Relaxed structures from a DFT study of the aqueous equilibrium [ZrF4(H2O)4] + F⁻ ⇌ [ZrF5(H2O)]⁻ + 3 H2O

They can include metastable forms and fragments. Learned potentials proposed many of the starting structures.

A dissolved species (5 F, 2 H, 1 O and 1 Zr atoms, charge -1, singlet), relaxed in B3LYP-D4 in a continuum of water:
9
pbc="F F F"
Zr 0.604 0.467 -0.009
F 1.781 -0.88 -0.941
F 2.051 1.819 0.032
F 0.932 -0.478 1.73
F -0.25 0.903 -1.772
F -0.676 1.721 0.915
O -1.109 -1.105 -0.062
H -1.467 -1.477 0.761
H -1.866 -0.971 -0.655

A dissolved species (5 F, 4 H, 2 O and 1 Zr atoms, charge -1, singlet), relaxed in B3LYP-D4 in a continuum of water:
12
pbc="F F F"
Zr 0.202 -0.032 0.354
F 1.188 1.721 0.546
F 1.798 -1.063 1.065
F -0.836 -1.74 0.056
F -0.539 0.657 -1.431
F -0.28 -0.029 2.325
O -1.84 1.13 0.699
O 1.655 -0.623 -1.423
H -2.37 0.888 1.476
H 1.255 -0.685 -2.305
H 2.211 -1.409 -1.303
H -2.446 1.185 -0.057

A dissolved species (5 F and 1 Zr atoms, charge -1, singlet), relaxed in B3LYP-D4 in a continuum of water:
6
pbc="F F F"
Zr 0 -0.001 -0.002
F -0.556 1.08 1.601
F -1.044 -1.53 0.671
F -0.848 1.325 -1.186
F 1.888 0.205 0.521
F 0.559 -1.078 -1.604

A dissolved species (5 F, 2 H, 1 O and 1 Zr atoms, charge -1, singlet), relaxed in B3LYP-D4 in a continuum of water:
9
pbc="F F F"
Zr -0.674 0.302 0.205
F 0.229 0.438 2.003
F 0.287 1.957 -0.4
F -2.348 1.108 0.889
F -1.039 -1.64 0.557
F -1.422 0.083 -1.654
O 1.29 -0.642 -0.601
H 1.592 -1.509 -0.283
H 2.086 -0.098 -0.716

A dissolved species (5 F, 2 H, 1 O and 1 Zr atoms, charge -1, singlet), relaxed in B3LYP-D4 in a continuum of water:
9
pbc="F F F"
Zr 0.206 0.136 0.727
F -1.786 -0.005 1.006
F 0.542 0.486 2.646
F -0.03 2.015 0.063
F 2.163 0.245 0.257
F 0.332 -1.867 0.687
O -0.202 -0.27 -1.528
H -0.551 -1.134 -1.8
H -0.675 0.394 -2.057

A dissolved species (5 F, 2 H, 1 O and 1 Zr atoms, charge -1, singlet), relaxed in B3LYP-D4 in a continuum of water:
9
pbc="F F F"
Zr -0.282 0.623 -0.341
F 1.671 0.866 -0.736
F -1.972 -0.234 0.32
F -0.494 -0.334 -2.103
F -1.012 2.312 -1.076
F 0.004 1.448 1.477
O 0.554 -1.366 0.516
H 0.044 -1.87 1.171
H 1.487 -1.447 0.771

A dissolved species (5 F, 4 H, 2 O and 1 Zr atoms, charge -1, singlet), relaxed in B3LYP-D4 in a continuum of water:
12
pbc="F F F"
Zr -0.073 0.298 -0.24
F -1.605 0.889 0.937
F 1.48 -0.376 -1.343
F -1.149 0.688 -1.918
F 0.493 2.227 -0.526
F 0.254 -1.242 1.073
O 1.462 0.96 1.442
O -1.299 -1.622 -0.899
H 2.084 1.676 1.232
H 1.969 0.256 1.876
H -2.101 -1.486 -1.428
H -1.515 -2.268 -0.207

A dissolved species with 12 outer waters (5 F, 26 H, 13 O and 1 Zr atoms, charge -1, singlet), relaxed in B3LYP-D4 in a continuum of water:
45
pbc="F F F"
Zr 1.589 0.231 1.459
F 2.438 -0.816 -0.085
F 3.375 0.712 2.169
F 1.389 -1.444 2.585
F 1.39 1.825 0.238
F 0.591 1.25 2.889
O -0.331 -0.431 0.594
H -0.967 -0.968 1.133
H -0.633 -0.313 -0.359
O -0.915 0.089 -1.91
H -1.019 1.051 -1.726
H -0.004 0.011 -2.289
O -1.636 -1.774 2.507
H -0.787 -1.768 2.983
H -1.775 -2.729 2.284
O 1.716 -0.108 -2.733
H 2.077 -0.252 -1.838
H 1.822 -0.983 -3.173
O 1.986 -2.746 -3.647
H 1.7 -3.023 -2.746
H 1.273 -3.036 -4.236
O -2.982 2.368 0.889
H -3.679 1.836 0.476
H -2.7 1.845 1.684
O 1.086 -4.053 1.668
H 1.21 -3.177 2.088
H 1.178 -3.855 0.71
O -0.953 2.687 -0.914
H -0.115 2.473 -0.454
H -1.665 2.578 -0.233
O -2.137 0.992 3.103
H -1.169 1.146 3.092
H -2.214 0.034 2.929
O -1.619 -4.438 1.91
H -0.634 -4.383 1.797
H -1.961 -4.658 1.03
O 1.214 -3.1 -0.982
H 0.278 -2.855 -1.05
H 1.653 -2.277 -0.675
O -0.861 5.205 -1.934
H -1.047 5.128 -2.882
H -0.917 4.278 -1.583
O 1.676 6.154 -1.398
H 0.783 5.793 -1.619
H 2.298 5.5 -1.747

A dissolved species with 12 outer waters (5 F, 26 H, 13 O and 1 Zr atoms, charge -1, singlet), relaxed in B3LYP-D4 in a continuum of water:
45
pbc="F F F"
Zr 0.898 2.658 0.004
F 2.132 1.746 -1.346
F 1.97 4.324 0.102
F 1.941 1.773 1.494
F -0.237 3.385 -1.502
F -0.491 3.249 1.359
O -0.276 0.804 -0.144
H 0.084 -0.079 0.156
H -1.167 0.648 -0.577
O 0.745 -0.032 3.158
H -0.167 0.341 3.118
H 1.28 0.638 2.682
O 2.098 -2.268 -2.715
H 1.562 -1.542 -3.088
H 1.463 -2.781 -2.17
O -1.611 1.873 -3.303
H -2.14 1.359 -2.661
H -1.152 2.527 -2.734
O 0.203 -3.42 -0.96
H 0.381 -2.846 -0.177
H 0.097 -4.324 -0.628
O 1.606 -0.42 5.751
H 1.69 -1.379 5.855
H 1.299 -0.296 4.821
O 0.847 -1.428 0.759
H 0.844 -1.134 1.699
H 1.745 -1.211 0.397
O -1.712 1.26 2.786
H -2.099 1.633 3.593
H -1.345 2.028 2.294
O -3.599 -0.157 1.311
H -2.929 0.331 1.847
H -3.536 -1.076 1.613
O -1.369 -1.801 -2.576
H -0.918 -2.46 -2.003
H -0.654 -1.178 -2.822
O 3.124 -0.767 -0.6
H 2.866 -1.31 -1.383
H 2.88 0.145 -0.852
O -2.608 0.208 -1.218
H -2.306 -0.642 -1.624
H -3.062 -0.008 -0.367
O 0.631 0.199 -3.307
H 1.148 0.652 -2.615
H -0.157 0.781 -3.427

A dissolved species with 12 outer waters (5 F, 28 H, 14 O and 1 Zr atoms, charge -1, singlet), relaxed in B3LYP-D4 in a continuum of water:
48
pbc="F F F"
Zr 0.1 -0.818 1.447
F 1.45 0.725 1.572
F 1.181 -2.047 2.655
F -1.139 -2.377 1.098
F -0.159 -0.204 -0.515
F -0.538 -0.249 3.304
O -1.835 0.445 1.277
O 1.674 -1.852 0.148
H -2.37 0.459 2.086
H 1.946 -1.506 -0.744
H 2.496 -2.142 0.612
H -2.467 0.379 0.49
O -1.207 3.166 0.499
H -0.242 3.173 0.29
H -1.366 2.274 0.87
O 1.021 1.327 -2.322
H 0.288 1.459 -2.967
H 0.581 0.812 -1.609
O -1.808 -1.169 -2.414
H -1.115 -0.868 -1.787
H -1.989 -2.092 -2.122
O -3.46 0.376 -0.793
H -3.326 1.278 -1.164
H -3 -0.216 -1.434
O 4.161 0.363 1.772
H 3.204 0.556 1.678
H 4.555 0.654 0.935
O 1.502 2.96 -0.07
H 1.589 2.19 0.529
H 1.42 2.553 -0.959
O 0.093 -1.302 5.717
H -0.13 -0.92 4.84
H -0.461 -0.813 6.344
O -2.182 -3.587 -1.108
H -1.795 -3.216 -0.284
H -1.583 -4.303 -1.365
O -2.673 2.864 -1.751
H -3.246 3.632 -1.893
H -2.117 3.073 -0.951
O -1.376 1.419 -3.75
H -1.625 0.506 -3.513
H -1.858 1.976 -3.097
O 3.772 -2.396 1.846
H 2.995 -2.408 2.438
H 4.045 -1.449 1.846
O 2.571 -0.963 -2.251
H 2.074 -0.138 -2.464
H 2.352 -1.582 -2.963

A dissolved species with 12 outer waters (5 F, 28 H, 14 O and 1 Zr atoms, charge -1, singlet), relaxed in B3LYP-D4 in a continuum of water:
48
pbc="F F F"
Zr -0.302 0.232 0.786
F 0.56 2.023 0.336
F 1.506 -0.123 1.668
F -0.743 -1.759 0.815
F -1.474 0.212 -0.924
F -0.83 0.082 2.777
O -2.042 1.644 1.152
O 1.084 -0.452 -0.925
H -2.015 2.219 1.965
H 0.629 -0.813 -1.72
H 1.849 -1.069 -0.735
H -2.299 2.25 0.405
O 0.125 1.958 4.481
H -0.141 1.183 3.94
H -0.001 1.68 5.401
O -1.925 3.317 3.267
H -2.722 3.296 3.817
H -1.212 2.923 3.828
O -2.701 3.404 -0.805
H -3.647 3.405 -1.014
H -2.258 3.075 -1.622
O 1.99 -4.534 -1.301
H 2.153 -4.783 -2.223
H 1.043 -4.234 -1.278
O -0.565 -3.591 -1.187
H -0.622 -2.979 -0.42
H -0.599 -2.987 -1.957
O -0.698 0.477 -4.983
H 0.169 0.716 -5.345
H -0.888 1.167 -4.301
O 2.972 -2.249 2.286
H 2.363 -1.484 2.17
H 2.395 -3.004 2.476
O -0.609 -1.387 -2.934
H -0.581 -0.84 -3.755
H -1.198 -0.887 -2.333
O -1.244 2.152 -2.833
H -1.317 1.406 -2.199
H -0.354 2.537 -2.636
O 3.12 -2.146 -0.517
H 2.777 -3.015 -0.839
H 3.177 -2.253 0.459
O 1.196 3.121 -2.017
H 1.937 2.629 -2.404
H 1.066 2.723 -1.125
O 0.083 -1.956 4.369
H -0.234 -1.247 3.773
H 1.026 -2.038 4.162

A dissolved species with 12 outer waters (5 F, 30 H, 15 O and 1 Zr atoms, charge -1, singlet), relaxed in B3LYP-D4 in a continuum of water:
51
pbc="F F F"
Zr 0.539 -0.875 0.969
F 1.72 0.787 1.235
F 2.34 -1.798 1.009
F -1.088 -2.061 1.284
F 0.071 0.158 -0.768
F 0.664 -1.037 3.007
O -1.015 0.651 1.637
O 2.23 -1.915 -2.687
H -1.736 0.339 2.246
H 2.443 -0.97 -2.878
H 2.977 -2.264 -2.15
H -1.466 1.253 0.989
O 0.502 -2.457 -0.751
H 1.081 -2.193 -1.528
H -0.418 -2.567 -1.096
O 3.898 -3.139 -0.781
H 3.466 -2.588 -0.094
H 3.327 -3.936 -0.79
O -0.976 4.075 -1.266
H -0.217 3.516 -1.57
H -1.379 4.419 -2.078
O -0.836 -0.209 5.093
H -0.434 0.602 5.439
H -0.251 -0.486 4.349
O 1.74 -4.976 -0.52
H 1.203 -4.154 -0.562
H 1.46 -5.494 -1.29
O 2.751 3.01 0.242
H 2.442 2.182 0.681
H 3.695 2.87 0.07
O 1.111 2.373 -1.869
H 0.699 1.58 -1.458
H 1.753 2.683 -1.183
O -2.226 -2.648 -1.143
H -2.121 -2.529 -0.178
H -2.427 -1.742 -1.465
O -3.951 2.497 2.407
H -3.633 3.305 2.837
H -3.473 2.463 1.546
O -2.523 2.22 0.021
H -2.007 2.931 -0.436
H -2.694 1.545 -0.671
O -2.4 0.088 -1.814
H -1.451 0.123 -1.558
H -2.422 0.307 -2.758
O -2.993 0.053 3.363
H -3.365 0.955 3.237
H -2.368 0.094 4.121
O 2.823 0.719 -3.308
H 2.717 0.873 -4.259
H 2.215 1.364 -2.874

A dissolved species with 12 outer waters (5 F, 30 H, 15 O and 1 Zr atoms, charge -1, singlet), relaxed in B3LYP-D4 in a continuum of water:
51
pbc="F F F"
Zr -0.025 -0.477 1.786
F 0.887 1.309 2.082
F 1.403 -1.736 2.522
F -1.146 -2.139 1.438
F -0.743 0.151 -0.023
F -0.471 -0.474 3.789
O -2.067 0.658 2.075
O 1.631 -0.695 0.2
H -2.54 0.534 2.933
H 1.448 -0.454 -0.75
H 2.184 -1.522 0.218
H -2.749 0.616 1.35
O -0.975 -3.377 -1.012
H -0.898 -2.693 -1.721
H -1.073 -2.885 -0.171
O 0.45 3.316 0.242
H 0.784 2.586 0.802
H -0.43 3.5 0.646
O -1.954 3.478 1.624
H -2.75 3.619 1.088
H -1.975 2.522 1.847
O 0.011 2.466 -2.307
H 0.352 3.156 -2.896
H 0.172 2.802 -1.385
O -2.241 0.691 -2.069
H -1.757 1.468 -2.41
H -1.673 0.431 -1.303
O -3.967 0.706 0.133
H -4.517 1.495 0.253
H -3.509 0.839 -0.728
O 1.35 -4.753 -0.73
H 1.702 -4.921 -1.617
H 0.503 -4.253 -0.879
O 3.633 1.304 0.301
H 2.906 0.652 0.406
H 3.215 2.164 0.459
O 1.392 0.073 -2.367
H 0.922 0.942 -2.38
H 2.342 0.292 -2.52
O 4.033 0.886 -2.402
H 4.705 0.195 -2.499
H 3.989 1.068 -1.431
O -0.747 -1.552 -3.088
H -1.405 -0.85 -2.904
H 0.108 -1.092 -2.938
O 2.944 -2.992 0.641
H 2.393 -3.665 0.167
H 2.495 -2.853 1.499
O -2.891 0.202 4.656
H -3.47 -0.566 4.775
H -1.982 -0.168 4.596
